Relaxed surfaces of MnWB (Fmmm)

Miller indices refer to the conventional cell with roughly a = 4.5 Å, b = 7.6 Å, c = 7.6 Å. A slab's termination, or an adsorbate's site, needn't be the most stable one. Unless it was free, the lattice is the bulk crystal's, which may come from another functional.

A (111) slab (6 B, 6 Mn and 6 W atoms), relaxed in r2SCAN with the first 6 atoms held:
18
Lattice="4.4617 0 0 1.186 4.3514 0 0 0 24.0794" pbc="T T F"
Mn 3.34 0.306 10.884
B 3.417 2.622 11.161
W 1.186 2.042 11.456
W 2.372 4.095 12.624
B 4.603 3.515 12.918
Mn 3.494 1.48 13.195
Mn 2.16 2.927 7.439
B 1.122 0.853 7.802
W 3.286 0.301 7.962
W 4.429 2.352 9.101
B 2.174 1.676 9.365
Mn 2.296 4.042 9.737
Mn 1.262 2.095 14.342
B 0.198 0.11 14.714
W 3.59 3.785 14.978
W 3.547 1.484 16.117
B 1.25 0.933 16.278
Mn 1.398 3.21 16.64

A (001) slab (6 B, 6 Mn and 6 W atoms, net moment 0.8 μB), relaxed in r2SCAN with the first 6 atoms held:
18
Lattice="4.4617 0 0 2.0897 3.942 0 0 0 25.089" pbc="T T F"
Mn 2.154 1.296 11.249
Mn 4.398 2.646 11.249
W 0 0 12.539
B 2.231 0 13.189
B 1.045 1.971 13.189
W 3.276 1.971 13.84
Mn 5.423 3.263 7.401
Mn 1.103 0.664 7.529
W 3.195 1.923 8.625
B 5.387 2.108 9.324
B 4.385 3.772 9.324
W 0.035 0.021 9.964
Mn 1.123 0.676 15.047
Mn 5.445 3.276 15.149
W 3.335 2.007 16.433
B 1.983 0.202 17.048
B 1.107 1.657 17.048
W 6.308 3.796 17.548

A (113) slab (10 B, 10 Mn and 10 W atoms), relaxed in r2SCAN with the first 10 atoms held:
30
Lattice="4.4617 0 0 -0.9037 7.0721 0 0 0 24.471" pbc="T T F"
Mn 0.064 4.341 10.443
B 2.231 1.064 10.614
B 3.417 2.712 11.695
Mn 0.218 6.508 11.865
W 1.186 2.355 12.239
W 2.372 4.717 12.232
Mn 3.34 0.565 12.606
B 0.141 4.36 12.776
B 1.327 6.008 13.857
Mn 3.494 2.731 14.028
B 2.191 3.291 7.577
Mn 3.445 6.948 7.592
W -0.044 2.836 7.924
B 3.178 4.706 7.891
W 1.024 5.209 8.029
Mn 2.136 1.119 8.224
B 0.238 6.643 9.631
Mn 2.293 3.24 9.778
W 2.431 6.11 10.035
W -0.007 1.485 10.052
W 1.127 0.961 14.435
W 3.565 5.587 14.419
Mn 1.265 3.832 14.693
B 3.32 0.429 14.84
Mn 1.421 5.953 16.246
W 2.534 1.863 16.441
W 3.602 4.237 16.548
B 0.38 2.366 16.579
Mn 0.113 0.125 16.879
B 1.367 3.781 16.894

A (101) slab (12 B, 12 Mn and 12 W atoms), relaxed in r2SCAN with the first 14 atoms held:
36
Lattice="4.5102 0 0 0 7.6459 0 0 0 25.9484" pbc="T T F"
W 1.109 3.823 10.664
W 2.228 0 11.327
B 1.082 1.911 11.985
Mn 3.337 2.513 11.985
Mn 3.337 5.133 11.985
B 1.082 5.734 11.985
W 4.446 0 12.642
W 1.055 3.823 13.306
Mn 2.164 1.31 13.963
B 4.419 1.911 13.963
B 4.419 5.734 13.963
Mn 2.164 6.336 13.963
W 3.273 3.823 14.621
W 4.392 0 15.285
W 4.42 0 7.493
Mn 1.135 2.472 8.088
Mn 1.135 5.174 8.088
B 3.406 1.875 8.189
B 3.406 5.771 8.188
W 2.188 0 8.706
W 3.409 3.823 9.249
B 2.293 1.917 10.006
B 2.292 5.729 10.006
Mn 0.003 1.283 10.062
Mn 0.003 6.363 10.062
B 3.208 1.906 15.942
Mn 0.987 2.54 15.887
Mn 0.987 5.106 15.887
B 3.208 5.74 15.943
W 2.091 0 16.699
W 3.313 3.823 17.242
B 2.094 1.948 17.76
B 2.095 5.698 17.76
Mn 4.366 1.351 17.861
Mn 4.366 6.295 17.86
W 1.081 3.823 18.455

A (100) slab (20 B, 20 Mn and 20 W atoms), relaxed in r2SCAN with the first 16 atoms held:
60
Lattice="7.6459 0 0 0 7.7589 0 0 0 26.2416" pbc="T T F"
B 1.911 1.94 11.971
B 5.734 1.94 11.971
B 1.911 5.819 11.971
B 5.734 5.819 11.971
Mn 1.31 0 13.121
Mn 6.336 0 13.121
W 3.823 1.289 13.121
W 0 2.59 13.121
Mn 2.513 3.879 13.121
Mn 5.133 3.879 13.121
W 0 5.169 13.121
W 3.823 6.47 13.121
B 1.911 1.94 14.271
B 5.734 1.94 14.271
B 1.911 5.819 14.271
B 5.734 5.819 14.271
B 5.734 1.94 7.809
B 5.734 5.819 7.809
Mn 1.317 0 8.54
Mn 6.3 0 8.496
W 3.789 1.301 8.543
W 0.034 2.578 8.543
Mn 2.506 3.879 8.54
Mn 5.169 3.879 8.496
W 0.034 5.181 8.543
W 3.789 6.458 8.543
B 5.734 1.94 9.637
B 5.734 5.819 9.637
B 1.911 1.94 9.687
B 1.911 5.819 9.687
Mn 2.518 0 10.835
Mn 5.128 0 10.798
W 7.642 1.302 10.804
W 3.827 2.577 10.804
Mn 1.305 3.879 10.835
Mn 6.341 3.879 10.798
W 3.827 5.182 10.804
W 7.642 6.457 10.804
Mn 2.518 0 15.444
Mn 5.128 0 15.407
W 0.004 1.302 15.438
W 3.819 2.577 15.438
Mn 1.305 3.879 15.444
Mn 6.341 3.879 15.407
W 3.819 5.182 15.438
W 0.004 6.457 15.438
B 1.911 1.94 16.605
B 5.734 1.94 16.554
B 1.911 5.819 16.605
B 5.734 5.819 16.554
Mn 1.346 0 17.746
Mn 6.329 0 17.701
W 3.856 1.301 17.699
W 7.612 2.578 17.699
Mn 2.477 3.879 17.746
Mn 5.14 3.879 17.701
W 7.612 5.181 17.699
W 3.856 6.458 17.699
B 1.911 1.94 18.432
B 1.911 5.819 18.432

A (103) slab (20 B, 20 Mn and 20 W atoms), relaxed in r2SCAN with the first 24 atoms held:
60
Lattice="7.6459 0 0 0 7.9166 0 0 0 24.8918" pbc="T T F"
Mn 2.513 2.005 10.755
Mn 5.133 2.005 10.755
W 3.823 4.642 10.758
B 1.911 5.964 10.755
B 5.734 5.964 10.755
W 3.823 7.285 10.752
B 1.911 0.052 11.882
B 5.734 0.052 11.882
W 0 1.373 11.879
Mn 1.31 4.01 11.882
Mn 6.336 4.01 11.882
W 0 6.647 11.886
W 3.823 0.736 13.013
B 1.911 2.057 13.01
B 5.734 2.057 13.01
W 3.823 3.379 13.006
Mn 2.513 6.016 13.01
Mn 5.133 6.016 13.01
Mn 1.31 0.104 14.137
Mn 6.336 0.104 14.137
W 0 2.741 14.14
B 1.911 4.062 14.137
B 5.734 4.062 14.137
W 0 5.384 14.133
W 0 1.303 7.382
W 0 6.638 7.44
Mn 1.348 3.861 7.459
Mn 6.298 3.861 7.459
B 1.847 0.009 7.606
B 5.799 0.008 7.606
B 2.016 1.77 8.054
B 5.631 1.769 8.057
W 3.823 0.519 8.473
Mn 2.511 5.942 8.469
Mn 5.135 5.942 8.469
W 3.823 3.203 8.573
W 0 2.601 9.592
W 0 5.332 9.594
Mn 1.28 0 9.712
Mn 6.366 0 9.712
B 1.898 4.022 9.678
B 5.748 4.022 9.678
Mn 2.543 2.11 15.18
Mn 5.103 2.11 15.18
B 1.925 6.004 15.214
B 5.721 6.004 15.214
W 3.823 4.694 15.298
W 3.823 7.425 15.3
W 0 6.823 16.318
W 0 1.59 16.419
Mn 1.312 4.083 16.423
Mn 6.334 4.083 16.423
B 1.808 0.34 16.835
B 5.839 0.34 16.838
B 1.977 2.101 17.285
B 5.67 2.1 17.286
Mn 2.475 6.165 17.433
Mn 5.171 6.165 17.433
W 3.823 0.806 17.51
W 3.823 3.388 17.452
